Relaxed surfaces of SbTe (P-3m1)

Miller indices refer to the conventional cell with roughly a = 4.3 Å, c = 24.0 Å. A slab's termination, or an adsorbate's site, needn't be the most stable one. Unless it was free, the lattice is the bulk crystal's, which may come from another functional.

A (0001) slab with Te2 beyond the crystal's formula (Sb10Te12), relaxed in r2SCAN+rVV10:
22
Lattice="4.2966 0 0 -2.1483 3.721 0 0 0 56.2086" pbc="T T F"
Te 0 0 7.137
Sb 2.148 1.24 8.815
Te 0 2.481 10.793
Sb 0 0 12.762
Te 2.148 1.24 14.46
Te 0 2.481 17.406
Sb 0 0 19.091
Te 2.148 1.24 21.07
Sb 0 2.481 23.032
Te 0 0 24.735
Sb 2.148 1.24 27.339
Sb 0 2.481 28.87
Te 0 0 31.474
Sb 2.148 1.24 33.177
Te 0 2.481 35.138
Sb 0 0 37.117
Te 2.148 1.24 38.802
Te 0 2.481 41.749
Sb 0 0 43.446
Te 2.148 1.24 45.416
Sb 0 2.481 47.394
Te 0 0 49.072

A (0001) slab with Sb2 beyond the crystal's formula (Sb8Te6), relaxed in r2SCAN+rVV10:
14
Lattice="4.2966 0 0 -2.1483 3.721 0 0 0 40.1354" pbc="T T F"
Sb 2.148 1.24 7.103
Sb 0 2.481 8.635
Te 0 0 11.237
Sb 2.148 1.24 12.934
Te 0 2.481 14.901
Sb 0 0 16.881
Te 2.148 1.24 18.566
Te 0 2.481 21.569
Sb 0 0 23.255
Te 2.148 1.24 25.234
Sb 0 2.481 27.201
Te 0 0 28.899
Sb 2.148 1.24 31.5
Sb 0 2.481 33.032
